Relaxed point defects in Hf5ZrN6 (C2/m)

Each is one defect in a periodic cell, named by the atoms that it adds and removes. Nearby atoms may have rearranged, and its site needn't be the most stable one. Unless it was free, the lattice is the bulk crystal's, which may come from another functional.

Ni in place of one Hf atom (Hf29N36NiZr6), relaxed in r2SCAN:
72
Lattice="0 9.6217 0 8.3328 -4.8108 -0.0039 3.697 0 -10.4764" pbc="T T T"
Hf 6.478 -1.57 -10.471
Hf 3.702 0.012 -10.458
Hf 6.472 4.803 -10.471
Hf 9.285 -3.187 -10.409
Hf 12.002 -1.598 -10.428
N 10.124 -1.543 -9.22
N 7.43 -0.002 -9.162
N 10.172 1.636 -9.171
N 4.669 1.662 -9.225
N 7.387 3.204 -9.174
N 4.654 4.822 -9.17
N 10.147 4.766 -9.241
N 7.386 6.449 -9.185
N 4.619 7.964 -9.183
Ni 3.127 0.942 -8.079
Zr 5.55 0.013 -7.862
Hf 8.313 1.616 -7.873
Hf 11.102 3.228 -7.857
Zr 2.773 4.758 -7.852
Hf 8.396 -1.636 -7.849
Hf 5.481 3.187 -7.849
Zr 8.374 4.859 -7.833
Hf 5.568 6.413 -7.838
N 9.193 -3.148 -6.473
N 6.492 -1.605 -6.532
N 3.71 -0.045 -6.455
N 9.222 0.019 -6.538
N 6.49 1.636 -6.53
N 9.28 3.176 -6.538
N 3.736 3.272 -6.475
N 6.45 4.807 -6.545
N 3.705 6.446 -6.54
Hf 10.17 -4.759 -5.298
Hf 10.194 -1.604 -5.286
Hf 4.591 1.628 -5.3
Hf 7.407 0.002 -5.231
Hf 7.406 3.243 -5.249
Hf 4.651 4.86 -5.186
Hf 1.852 6.416 -5.224
Hf 7.359 6.419 -5.19
Hf 4.629 8.004 -5.2
N 5.573 0.022 -3.965
N 2.758 1.64 -3.96
N 8.304 1.645 -3.967
N 5.53 3.171 -3.962
N 2.801 4.813 -3.953
N 2.755 8.022 -3.956
N 8.32 -1.618 -3.944
N 8.379 4.826 -3.943
N 5.528 6.481 -3.893
Hf 6.479 -1.59 -2.604
Zr 3.704 0.022 -2.612
Hf 0.925 1.621 -2.617
Hf 6.479 1.613 -2.619
Hf 3.695 3.221 -2.627
Zr 0.925 4.833 -2.618
Zr 6.466 4.831 -2.628
Hf 3.697 6.42 -2.608
Hf 0.927 8.015 -2.62
N 7.421 -3.177 -1.275
N 4.651 -1.64 -1.276
N 1.8 0.011 -1.298
N 7.375 -0.005 -1.283
N 4.634 1.669 -1.332
N 1.852 3.189 -1.282
N 7.427 3.206 -1.286
N 4.606 4.831 -1.268
N 1.874 6.451 -1.264
Hf 5.522 0.051 -0.042
Hf 2.804 1.594 -0.039
Hf 8.33 1.593 -0.006
Hf 5.555 3.19 -0.039

Ni in place of one Zr atom (Hf30N36NiZr5), relaxed in r2SCAN:
72
Lattice="0 9.6217 0 8.3328 -4.8108 -0.0039 3.697 0 -10.4764" pbc="T T T"
Hf 12.023 -4.808 -10.478
Hf 6.484 -1.6 -10.472
Hf 6.478 1.6 -10.465
Hf 3.699 6.407 -10.471
Hf 12 -1.583 -10.435
Hf 9.286 -0.022 -10.412
N 10.134 -1.687 -9.197
N 7.433 -0.003 -9.18
N 4.606 1.625 -9.175
N 10.117 1.652 -9.21
N 7.384 3.166 -9.173
N 4.703 4.777 -9.21
N 10.219 4.808 -9.164
N 7.384 6.445 -9.176
N 4.626 8.021 -9.192
Ni 3.15 5.451 -8.128
Hf 8.377 -1.573 -7.853
Zr 8.315 4.797 -7.867
Hf 5.55 6.406 -7.853
Hf 2.771 8.013 -7.854
Zr 5.565 0 -7.836
Hf 8.367 1.558 -7.842
Hf 2.772 1.657 -7.849
Hf 5.502 3.224 -7.839
N 9.266 -3.193 -6.532
N 6.494 -1.65 -6.53
N 3.657 -0.004 -6.546
N 9.177 -0.025 -6.495
N 6.494 1.638 -6.53
N 3.722 3.123 -6.495
N 9.277 3.175 -6.536
N 6.44 4.813 -6.534
N 3.726 6.457 -6.477
Hf 10.193 -1.581 -5.277
Hf 10.178 1.557 -5.279
Hf 4.59 4.783 -5.294
Hf 4.629 -1.571 -5.208
Hf 7.362 -0.01 -5.203
Hf 4.633 1.544 -5.194
Hf 7.399 3.207 -5.248
Hf 7.399 6.4 -5.235
Hf 1.855 9.613 -5.231
N 2.749 1.634 -3.953
N 8.321 1.621 -3.95
N 5.531 3.182 -3.96
N 2.799 4.805 -3.958
N 8.354 4.804 -3.956
N 5.531 6.425 -3.963
N 2.752 7.966 -3.959
N 8.315 -1.639 -3.949
N 5.582 -0.026 -3.901
Hf 6.476 -1.601 -2.6
Zr 3.699 -0.006 -2.618
Hf 0.926 1.59 -2.617
Hf 6.47 1.582 -2.612
Hf 3.698 3.21 -2.632
Zr 0.924 4.795 -2.615
Zr 6.473 4.803 -2.605
Hf 3.703 6.391 -2.63
Hf 0.927 8.026 -2.62
N 7.429 -3.169 -1.279
N 4.651 -1.63 -1.276
N 1.822 -0.001 -1.273
N 7.379 0.002 -1.276
N 4.648 1.617 -1.27
N 1.856 3.174 -1.276
N 7.429 3.161 -1.285
N 4.578 4.785 -1.32
N 1.857 6.436 -1.288
Hf 5.555 3.241 -0.031
Hf 2.797 4.813 -0.029
Hf 5.539 6.355 -0.033

Ni in place of one N atom (Hf30N35NiZr6), relaxed in r2SCAN:
72
Lattice="0 9.6217 0 8.3328 -4.8108 -0.0039 3.697 0 -10.4764" pbc="T T T"
Hf 6.468 4.795 -10.476
Hf 9.272 6.401 -10.474
N 10.122 -1.604 -9.194
N 7.466 -0.016 -9.182
Ni 4.628 1.595 -9.155
N 10.164 1.631 -9.189
N 7.435 3.202 -9.193
N 10.164 4.783 -9.19
N 4.654 4.859 -9.185
N 7.381 6.445 -9.197
N 4.606 7.951 -9.187
Hf 8.335 -1.608 -7.852
Hf 8.308 1.602 -7.861
Zr 2.781 4.797 -7.855
Hf 2.781 8.043 -7.859
Hf 11.026 -3.202 -7.811
Zr 5.583 -0.062 -7.807
Hf 5.582 3.28 -7.809
Zr 8.326 4.819 -7.849
Hf 5.55 6.409 -7.849
N 9.244 -3.181 -6.489
N 6.507 -1.652 -6.505
N 3.655 -0.017 -6.499
N 9.224 0.008 -6.54
N 6.516 1.633 -6.502
N 3.699 3.203 -6.484
N 9.272 3.174 -6.537
N 6.461 4.836 -6.502
N 3.709 6.442 -6.534
Hf 4.627 1.591 -5.267
Hf 4.621 -1.6 -5.229
Hf 10.174 -1.584 -5.233
Hf 7.409 0.004 -5.229
Hf 10.181 1.593 -5.246
Hf 7.407 3.218 -5.231
Hf 4.625 4.818 -5.231
Hf 10.177 4.807 -5.234
Hf 7.398 6.404 -5.208
N 5.58 -0.002 -3.958
N 2.756 1.635 -3.953
N 8.32 1.631 -3.964
N 5.531 3.179 -3.964
N 8.319 -1.635 -3.938
N 2.808 4.811 -3.943
N 8.368 4.813 -3.939
N 5.531 6.443 -3.935
N 2.758 7.992 -3.948
Hf 6.482 1.601 -2.65
Hf 6.475 -1.597 -2.631
Zr 3.71 -0.002 -2.63
Zr 9.257 0.007 -2.633
Hf 0.927 1.596 -2.591
Hf 3.711 3.211 -2.63
Hf 9.255 3.201 -2.635
Zr 6.476 4.806 -2.629
Hf 3.701 6.413 -2.617
N 7.393 -3.173 -1.333
N 4.645 -1.64 -1.289
N 1.834 -0.026 -1.336
N 7.361 0.016 -1.317
N 4.673 1.63 -1.325
N 1.882 3.203 -1.331
N 7.412 3.15 -1.318
N 4.594 4.82 -1.291
N 1.875 6.442 -1.286
Hf 2.847 1.6 -0.063
Hf 8.294 4.753 -0.065
Hf 2.767 -1.574 0
Hf 8.306 -1.546 -0.049
Hf 5.552 -0.002 -0.013
Hf 5.556 3.216 -0.017
Hf 0.006 6.4 -0.012
